Relaxed structures: Cmc21 Ag2GeS3(010) on P3121 BaZnO2(10-10)

1 cell of Ag2GeS3(010) on 2 of BaZnO2(10-10), with [001] along [0001]; the film is strained by +4.2% and +0.1% in the plane and −2.2% along its normal. The learned potential PET-MAD placed the film on the substrate, for up to three pairs of terminations. DFT then relaxed up to 6 Å on each side of the interface, with the rest of the substrate held and the rest of the film rigid, and the same atoms of each slab alone.

The interface (28 Ag, 24 Ba, 14 Ge, 48 O, 42 S and 24 Zn atoms), relaxed in r2SCAN+rVV10:
180
Lattice="0 6.7012 0 -11.7255 0 0 0 0 56" pbc="T T F"
Ba -10.864 4.152 6.596
Ba -5.002 4.152 6.596
O -7.496 4.737 6.635
O -1.633 4.737 6.635
O -6.314 1.936 7.295
O -0.451 1.936 7.295
Zn -10.633 1.004 7.565
Zn -4.771 1.004 7.565
Zn -7.667 3.288 7.869
Zn -1.804 3.288 7.869
O -9.308 2.29 8.053
O -3.445 2.29 8.053
Ba -7.765 6.571 8.263
Ba -1.903 6.571 8.263
O -10.425 6.035 8.374
O -4.562 6.035 8.374
O -6.777 4.135 9.51
O -0.915 4.135 9.51
Zn -11.28 5.524 10.064
Zn -5.418 5.524 10.064
Ba -10.883 2.341 10.202
Ba -5.021 2.341 10.202
O -6.596 0.277 10.756
O -0.734 0.277 10.756
O -10.398 4.746 11.609
O -4.535 4.746 11.609
Ba -7.78 4.467 11.852
Ba -1.918 4.467 11.852
Zn -7.579 1.117 12.201
Zn -1.716 1.117 12.201
O -9.303 1.955 12.241
O -3.44 1.955 12.241
O -6.371 2.512 13.028
O -0.509 2.512 13.028
Zn -10.51 3.351 13.068
Zn -4.647 3.351 13.068
Ba -10.712 0 13.418
Ba -4.849 0 13.418
O -7.466 6.423 13.66
O -1.604 6.423 13.66
O -9.613 4.189 14.541
O -3.75 4.189 14.541
Ba -7.89 2.234 15.173
Ba -2.027 2.234 15.173
Zn -8.293 5.584 15.173
Zn -2.43 5.584 15.173
O -9.613 0.278 15.805
O -3.75 0.278 15.805
O -7.466 4.746 16.686
O -1.604 4.746 16.686
Ba -10.712 4.467 16.929
Ba -4.849 4.467 16.929
Zn -10.51 1.117 17.278
Zn -4.647 1.117 17.278
O -6.371 1.955 17.319
O -0.509 1.955 17.319
O -9.303 2.512 18.105
O -3.44 2.512 18.105
Zn -7.579 3.351 18.146
Zn -1.716 3.351 18.146
Ba -7.78 0 18.495
Ba -1.918 0 18.495
O -10.398 6.423 18.737
O -4.535 6.423 18.737
O -6.682 4.189 19.618
O -0.819 4.189 19.618
Ba -10.821 2.234 20.25
Ba -4.959 2.234 20.25
Zn -11.225 5.584 20.25
Zn -5.362 5.584 20.25
O -0.816 0.245 20.944
O -6.637 0.266 20.968
O -10.336 4.716 21.702
O -4.574 4.715 21.759
Ba -1.928 4.538 22.006
Ba -7.71 4.461 22.101
O -9.264 1.912 22.331
O -3.441 1.901 22.334
Zn -7.554 1.106 22.432
Zn -1.7 1.157 22.388
O -0.442 2.573 23.097
Zn -10.416 3.337 23.181
Zn -4.575 3.314 23.237
O -6.295 2.477 23.279
Ba -4.89 0.019 23.526
Ba -10.708 6.69 23.469
O -7.425 6.471 23.976
O -1.521 6.59 23.975
O -3.305 4.195 24.358
O -9.232 4.079 24.469
Ba -1.688 2.446 25.327
Zn -2.602 5.711 25.27
Ba -7.86 2.164 25.416
Zn -8.569 5.624 25.37
O -9.675 0.442 25.762
O -3.621 0.723 25.849
Ag -11.282 0.34 27.227
S -11.314 4.422 27.525
S -7.673 4.67 27.547
S -3.329 4.928 27.509
Ge -3.529 0.432 27.59
Ag -7.28 0.23 28.418
S -1.588 1.229 28.377
S -5.207 1.483 28.568
Ag -5.403 4.061 28.643
Ge -9.532 4.072 28.66
S -9.414 1.689 28.829
Ag -1.58 3.705 28.971
S -9.47 5.055 30.732
Ag -1.793 0.553 30.812
Ag -5.45 0.44 30.885
Ge -9.471 0.767 30.912
S -5.443 4.641 31.117
S -1.738 4.739 31.206
S -11.311 1.3 31.936
S -7.626 1.322 31.938
S -3.614 1.707 32.245
Ag -11.281 3.8 32.16
Ag -7.664 3.852 32.169
Ge -3.588 4.095 32.151
S -3.613 5.061 34.226
Ag -11.277 0.445 34.307
Ag -7.668 0.509 34.304
Ge -3.591 0.748 34.323
S -11.292 4.632 34.542
S -7.617 4.684 34.552
S -1.75 1.327 35.335
S -5.434 1.287 35.35
Ag -5.418 3.8 35.58
Ag -1.801 3.852 35.589
Ge -9.451 4.095 35.571
S -9.477 1.707 35.665
S -9.476 5.061 37.646
Ag -5.414 0.445 37.727
Ag -1.806 0.509 37.724
Ge -9.454 0.748 37.743
S -5.429 4.632 37.962
S -1.754 4.684 37.972
S -11.297 1.287 38.77
S -7.613 1.327 38.755
Ag -11.281 3.8 39
Ag -7.664 3.852 39.009
Ge -3.588 4.095 38.991
S -3.614 1.707 39.085
Ag -11.277 0.445 41.148
Ag -7.668 0.509 41.144
S -3.613 5.061 41.066
Ge -3.591 0.748 41.163
S -11.292 4.632 41.382
S -7.617 4.684 41.392
S -5.434 1.287 42.19
S -1.75 1.327 42.175
Ag -5.418 3.8 42.42
Ag -1.801 3.852 42.429
Ge -9.451 4.095 42.411
S -9.477 1.707 42.505
S -9.476 5.061 44.486
Ag -5.414 0.445 44.568
Ag -1.806 0.509 44.564
Ge -9.454 0.748 44.583
S -5.429 4.632 44.802
S -1.754 4.684 44.812
S -11.312 1.349 45.553
S -7.6 1.353 45.552
Ge -3.587 4.067 45.835
Ag -7.603 3.857 45.935
S -3.607 1.681 45.965
Ag -11.33 3.843 45.951
S -3.604 4.95 47.933
Ag -11.306 0.883 48.015
Ag -7.587 0.894 48.021
Ge -3.589 0.699 48.08
S -11.266 4.969 48.268
S -7.668 4.976 48.256
Ag -5.751 3.46 48.51
Ag -1.466 3.463 48.518
Ge -9.464 3.84 48.614
S -5.372 1.158 49.222
S -1.802 1.151 49.212
S -9.455 1.89 49.443

The strained slab of Cmc21 Ag2GeS3(010) alone (28 Ag, 14 Ge and 42 S atoms), relaxed in r2SCAN+rVV10:
84
Lattice="0 6.7012 0 -11.7255 0 0 0 0 35.84" pbc="T T F"
S -3.631 5.26 6.866
S -11.28 4.538 7.05
S -7.7 4.536 7.055
Ge -3.635 0.503 7.708
Ag -11.636 0.14 7.768
Ag -7.369 0.145 7.763
S -5.434 1.652 8.022
S -1.837 1.653 8.028
Ge -9.491 4.099 8.191
S -9.499 1.633 8.335
Ag -5.508 4.266 8.271
Ag -1.748 4.27 8.263
Ag -5.514 0.541 10.331
Ag -1.76 0.558 10.344
S -9.5 5.065 10.308
Ge -9.491 0.754 10.422
S -5.474 4.744 10.728
S -1.766 4.752 10.723
S -11.318 1.33 11.479
S -7.667 1.36 11.467
Ag -11.308 3.844 11.708
Ag -7.691 3.895 11.717
Ge -3.615 4.139 11.7
S -3.641 1.751 11.794
S -3.64 5.105 13.775
Ag -11.304 0.488 13.856
Ag -7.695 0.552 13.853
Ge -3.618 0.792 13.872
S -11.319 4.675 14.091
S -7.644 4.728 14.101
S -5.461 1.33 14.899
S -1.777 1.37 14.884
Ag -5.445 3.844 15.128
Ag -1.828 3.895 15.137
Ge -9.478 4.139 15.12
S -9.504 1.751 15.214
S -9.502 5.105 17.195
Ag -5.441 0.488 17.276
Ag -1.833 0.552 17.273
Ge -9.481 0.792 17.292
S -5.457 4.675 17.511
S -1.781 4.728 17.521
S -11.324 1.33 18.319
S -7.64 1.37 18.304
Ag -11.308 3.844 18.548
Ge -3.615 4.139 18.54
S -3.641 1.751 18.634
Ag -7.691 3.895 18.558
S -3.64 5.105 20.615
Ag -11.304 0.488 20.696
Ag -7.695 0.552 20.693
Ge -3.618 0.792 20.712
S -11.319 4.675 20.931
S -7.644 4.728 20.941
S -5.461 1.33 21.739
S -1.777 1.37 21.724
Ag -5.445 3.844 21.968
Ag -1.828 3.895 21.978
Ge -9.478 4.139 21.96
S -9.504 1.751 22.054
S -9.502 5.105 24.035
Ag -5.441 0.488 24.116
Ag -1.833 0.552 24.113
Ge -9.481 0.792 24.132
S -5.457 4.675 24.351
S -1.781 4.728 24.361
S -11.339 1.392 25.102
S -7.627 1.396 25.1
Ge -3.614 4.11 25.383
S -3.634 1.725 25.514
Ag -11.357 3.887 25.5
Ag -7.63 3.901 25.484
S -3.631 4.994 27.482
Ge -3.616 0.743 27.628
Ag -11.332 0.927 27.564
Ag -7.614 0.938 27.57
S -11.293 5.013 27.817
S -7.694 5.019 27.804
Ag -5.778 3.503 28.059
Ag -1.493 3.507 28.067
Ge -9.491 3.883 28.163
S -5.399 1.202 28.771
S -1.829 1.194 28.761
S -9.482 1.934 28.991

The interface (28 Ag, 24 Ba, 14 Ge, 48 O, 42 S and 24 Zn atoms), relaxed in r2SCAN+rVV10:
180
Lattice="0 6.7012 0 -11.7255 0 0 0 0 57.6" pbc="T T F"
Ba -10.751 6.277 7.217
Ba -4.889 6.277 7.217
O -7.195 0.009 7.701
O -1.333 0.009 7.701
O -9.625 4.282 8.201
O -3.762 4.282 8.201
Ba -7.984 2.219 8.844
Ba -2.122 2.219 8.844
Zn -8.244 5.579 8.802
Zn -2.381 5.579 8.802
O -9.693 0.324 9.42
O -3.83 0.324 9.42
O -7.486 4.763 10.383
O -1.623 4.763 10.383
Ba -10.692 4.463 10.601
Ba -4.829 4.463 10.601
Zn -10.542 1.115 10.941
Zn -4.679 1.115 10.941
O -6.381 1.979 10.965
O -0.518 1.979 10.965
O -9.287 2.486 11.738
O -3.425 2.486 11.738
Zn -7.574 3.363 11.8
Zn -1.711 3.363 11.8
Ba -7.784 0.011 12.16
Ba -1.921 0.011 12.16
O -10.413 6.441 12.41
O -4.55 6.441 12.41
O -6.682 4.189 13.283
O -0.819 4.189 13.283
Ba -10.821 2.234 13.915
Ba -4.959 2.234 13.915
Zn -11.225 5.584 13.915
Zn -5.362 5.584 13.915
O -6.682 0.278 14.547
O -0.819 0.278 14.547
O -10.398 4.746 15.428
O -4.535 4.746 15.428
Ba -7.78 4.467 15.671
Ba -1.918 4.467 15.671
Zn -7.579 1.117 16.02
Zn -1.716 1.117 16.02
O -9.303 1.955 16.061
O -3.44 1.955 16.061
O -6.371 2.512 16.847
O -0.509 2.512 16.847
Zn -10.51 3.351 16.887
Zn -4.647 3.351 16.887
Ba -10.712 0 17.237
Ba -4.849 0 17.237
O -7.466 6.423 17.479
O -1.604 6.423 17.479
O -9.613 4.189 18.36
O -3.75 4.189 18.36
Ba -7.89 2.234 18.992
Ba -2.027 2.234 18.992
Zn -8.293 5.584 18.992
Zn -2.43 5.584 18.992
O -9.613 0.278 19.625
O -3.75 0.278 19.625
O -7.466 4.746 20.506
O -1.604 4.746 20.506
Ba -10.712 4.467 20.748
Ba -4.849 4.467 20.748
Zn -10.51 1.117 21.097
Zn -4.647 1.117 21.097
O -6.371 1.955 21.138
O -0.509 1.955 21.138
O -9.276 2.511 21.874
O -3.427 2.504 21.911
Zn -7.562 3.341 21.984
Zn -1.706 3.352 21.97
Ba -1.867 0.007 22.278
Ba -7.822 6.674 22.292
O -10.454 6.462 22.514
O -4.518 6.423 22.615
O -6.626 4.14 23.444
O -0.795 4.238 23.398
Ba -4.879 2.126 24.088
Ba -10.758 2.289 24.075
Zn -5.329 5.532 24.096
Zn -11.188 5.656 24.088
O -6.782 0.232 24.68
O -0.869 0.238 24.747
O -9.988 4.742 25.19
O -4.631 4.507 25.561
Ba -2.041 4.685 25.664
Zn -7.673 1.263 25.908
Ba -7.588 4.577 25.881
Zn -1.464 1.421 26.073
O -3.226 2.061 26.157
O -9.194 2.249 26.223
O -0.409 2.904 26.563
Zn -10.511 3.803 26.792
O -6.342 2.416 26.957
Zn -4.501 3.214 27.002
Ag -10.091 1.194 28.064
S -6.394 6.281 28.267
S -10.304 5.466 28.498
Ge -6.452 1.743 28.62
Ag -2.355 1.528 28.733
S -2.255 5.747 28.669
S -4.559 2.644 29.425
S -8.273 2.454 29.584
S -0.344 2.726 29.728
Ag -7.927 4.946 29.733
Ge -0.42 5.102 29.668
Ag -4.627 5.203 29.654
S -0.257 6.147 31.7
Ag -4.308 1.578 31.787
Ge -0.329 1.86 31.834
Ag -7.976 1.578 31.933
S -8.016 5.786 32.113
S -4.318 5.785 32.086
S -10.238 2.41 32.895
S -2.162 2.435 32.865
Ag -10.198 4.915 33.113
Ag -2.09 4.966 33.122
Ge -6.166 5.21 33.104
S -6.139 2.822 33.198
S -6.141 6.176 35.179
Ag -10.202 1.559 35.26
Ag -2.086 1.623 35.257
Ge -6.162 1.863 35.276
S -10.187 5.746 35.495
S -2.137 5.798 35.505
S -8.004 2.441 36.288
S -4.32 2.401 36.303
Ag -4.335 4.915 36.533
Ag -7.953 4.966 36.542
Ge -0.303 5.21 36.524
S -0.277 2.822 36.618
S -0.278 6.176 38.599
Ag -7.948 1.623 38.677
Ag -4.34 1.559 38.68
Ge -0.3 1.863 38.696
S -4.324 5.746 38.915
S -8 5.798 38.925
S -10.183 2.401 39.723
S -2.141 2.441 39.708
Ge -6.166 5.21 39.944
S -6.139 2.822 40.038
Ag -10.198 4.915 39.953
Ag -2.09 4.966 39.962
S -6.141 6.176 42.019
Ag -10.202 1.559 42.1
Ag -2.086 1.623 42.097
Ge -6.162 1.863 42.116
S -10.187 5.746 42.335
S -2.137 5.798 42.345
S -8.004 2.441 43.128
S -4.32 2.401 43.143
Ag -4.335 4.915 43.373
Ag -7.953 4.966 43.382
Ge -0.303 5.21 43.364
S -0.277 2.822 43.458
S -0.278 6.176 45.439
Ag -7.948 1.623 45.517
Ag -4.34 1.559 45.52
Ge -0.3 1.863 45.536
S -4.324 5.746 45.755
S -8 5.798 45.765
S -10.167 2.463 46.506
S -2.154 2.467 46.505
Ge -6.167 5.181 46.788
S -6.147 2.796 46.918
Ag -10.15 4.958 46.904
Ag -2.151 4.972 46.888
S -6.15 6.065 48.886
Ge -6.165 1.814 49.033
Ag -10.174 1.997 48.968
Ag -2.167 2.009 48.974
S -10.213 6.084 49.221
S -2.086 6.09 49.208
Ag -8.288 4.578 49.471
Ag -4.002 4.574 49.463
Ge -0.29 4.954 49.567
S -7.952 2.265 50.165
S -4.382 2.273 50.175
S -0.299 3.005 50.396

The interface (28 Ag, 24 Ba, 14 Ge, 48 O, 42 S and 24 Zn atoms), relaxed in r2SCAN+rVV10:
180
Lattice="0 6.7012 0 -11.7255 0 0 0 0 57.6" pbc="T T F"
O -6.508 1.656 7.149
O -0.645 1.656 7.149
Zn -10.591 1.402 7.424
Zn -4.728 1.402 7.424
O -9.21 2.436 8.127
O -3.348 2.436 8.127
Zn -7.434 2.989 8.081
Zn -1.572 2.989 8.081
Ba -7.829 6.457 8.247
Ba -1.966 6.457 8.247
O -10.328 6.549 8.639
O -4.465 6.549 8.639
O -6.747 4.204 9.338
O -0.884 4.204 9.338
Zn -11.223 5.571 9.978
Zn -5.36 5.571 9.978
Ba -10.813 2.254 10.185
Ba -4.95 2.254 10.185
O -6.766 0.233 10.668
O -0.903 0.233 10.668
O -10.477 4.733 11.564
O -4.614 4.733 11.564
Ba -7.785 4.493 11.791
Ba -1.923 4.493 11.791
Zn -7.579 1.11 12.164
Zn -1.716 1.11 12.164
O -9.303 1.955 12.227
O -3.44 1.955 12.227
O -6.371 2.512 13.013
O -0.509 2.512 13.013
Zn -10.51 3.351 13.054
Zn -4.647 3.351 13.054
Ba -10.712 0 13.403
Ba -4.849 0 13.403
O -7.466 6.423 13.645
O -1.604 6.423 13.645
O -9.613 4.189 14.526
O -3.75 4.189 14.526
Ba -7.89 2.234 15.159
Ba -2.027 2.234 15.159
Zn -8.293 5.584 15.159
Zn -2.43 5.584 15.159
O -9.613 0.278 15.791
O -3.75 0.278 15.791
O -7.466 4.746 16.672
O -1.604 4.746 16.672
Ba -10.712 4.467 16.914
Ba -4.849 4.467 16.914
Zn -10.51 1.117 17.263
Zn -4.647 1.117 17.263
O -6.371 1.955 17.304
O -0.509 1.955 17.304
O -9.303 2.512 18.09
O -3.44 2.512 18.09
Zn -7.579 3.351 18.131
Zn -1.716 3.351 18.131
Ba -7.78 0 18.48
Ba -1.918 0 18.48
O -10.398 6.423 18.723
O -4.535 6.423 18.723
O -6.682 4.189 19.604
O -0.819 4.189 19.604
Ba -10.821 2.234 20.236
Ba -4.959 2.234 20.236
Zn -11.225 5.584 20.236
Zn -5.362 5.584 20.236
O -6.682 0.278 20.868
O -0.819 0.278 20.868
O -10.372 4.69 21.714
O -4.587 4.745 21.787
Ba -7.718 4.436 22.007
Ba -1.934 4.431 22.01
Zn -1.724 1.135 22.338
O -3.457 1.903 22.256
Zn -7.498 1.094 22.401
O -9.219 1.987 22.489
O -0.475 2.488 23.186
Zn -4.612 3.281 23.163
Zn -10.497 3.379 23.234
O -6.338 2.481 23.338
Ba -10.754 0.004 23.398
Ba -4.728 0.022 23.639
O -7.344 6.356 23.79
O -1.645 6.44 23.76
O -3.476 3.914 24.548
O -9.634 4.241 24.763
Ba -8.162 2.217 25.301
Zn -2.26 5.44 25.277
Zn -8.389 5.738 25.252
Ba -1.745 2.109 25.521
O -9.755 0.364 25.717
O -3.703 6.537 26.083
O -1.322 4.397 26.516
Ba -4.826 4.266 26.61
O -7.296 5.271 26.88
Ba -10.848 5.166 27.051
S -7.07 1.641 28.187
Ag -3.065 6.51 28.263
S -11.405 2.232 28.429
Ge -7.177 6.123 28.426
S -3.292 2.274 28.689
S -5.324 5.46 29.468
Ge -1.432 2.881 29.602
Ag -8.664 2.849 29.658
S -1.349 5.277 29.712
S -8.867 5.374 29.698
Ag -10.427 0.54 29.784
Ag -5.592 2.938 29.82
S -1.264 1.881 31.699
Ge -1.361 6.175 31.814
Ag -5.321 6.439 31.762
S -8.996 2.254 32.131
Ag -8.974 6.438 32.09
S -5.292 2.211 32.183
S -11.26 5.618 32.902
S -3.158 5.591 32.903
Ge -7.14 2.81 33.148
Ag -11.172 3.105 33.157
Ag -3.064 3.054 33.166
S -7.114 5.198 33.242
S -7.115 1.844 35.223
Ge -7.137 6.157 35.32
Ag -3.06 6.397 35.301
Ag -11.177 6.461 35.304
S -3.111 2.221 35.549
S -11.161 2.274 35.539
S -8.978 5.579 36.332
S -5.294 5.619 36.347
Ge -1.277 2.81 36.568
Ag -8.927 3.054 36.586
Ag -5.31 3.105 36.577
S -1.251 5.198 36.662
S -1.252 1.844 38.643
Ge -1.274 6.157 38.74
Ag -8.922 6.397 38.721
Ag -5.314 6.461 38.724
S -8.974 2.221 38.969
S -5.298 2.274 38.959
S -11.157 5.619 39.767
S -3.115 5.579 39.752
Ge -7.14 2.81 39.988
Ag -11.172 3.105 39.997
Ag -3.064 3.054 40.006
S -7.114 5.198 40.082
S -7.115 1.844 42.063
Ag -3.06 6.397 42.141
Ag -11.177 6.461 42.144
Ge -7.137 6.157 42.16
S -3.111 2.221 42.389
S -11.161 2.274 42.379
S -8.978 5.579 43.172
S -5.294 5.619 43.187
Ge -1.277 2.81 43.408
Ag -8.927 3.054 43.426
Ag -5.31 3.105 43.417
S -1.251 5.198 43.502
S -1.252 1.844 45.483
Ge -1.274 6.157 45.58
Ag -8.922 6.397 45.561
Ag -5.314 6.461 45.565
S -8.974 2.221 45.809
S -5.298 2.274 45.799
S -3.128 5.553 46.549
S -11.142 5.557 46.55
Ge -7.141 2.839 46.832
Ag -3.125 3.048 46.932
Ag -11.124 3.062 46.948
S -7.121 5.224 46.962
S -7.124 1.955 48.93
Ag -11.148 6.022 49.012
Ag -3.141 6.011 49.018
Ge -7.139 6.206 49.077
S -11.187 1.936 49.265
S -3.061 1.93 49.253
Ag -9.262 3.442 49.515
Ag -4.977 3.446 49.507
Ge -1.264 3.066 49.611
S -5.356 5.747 50.219
S -8.926 5.755 50.209
S -1.273 5.015 50.44
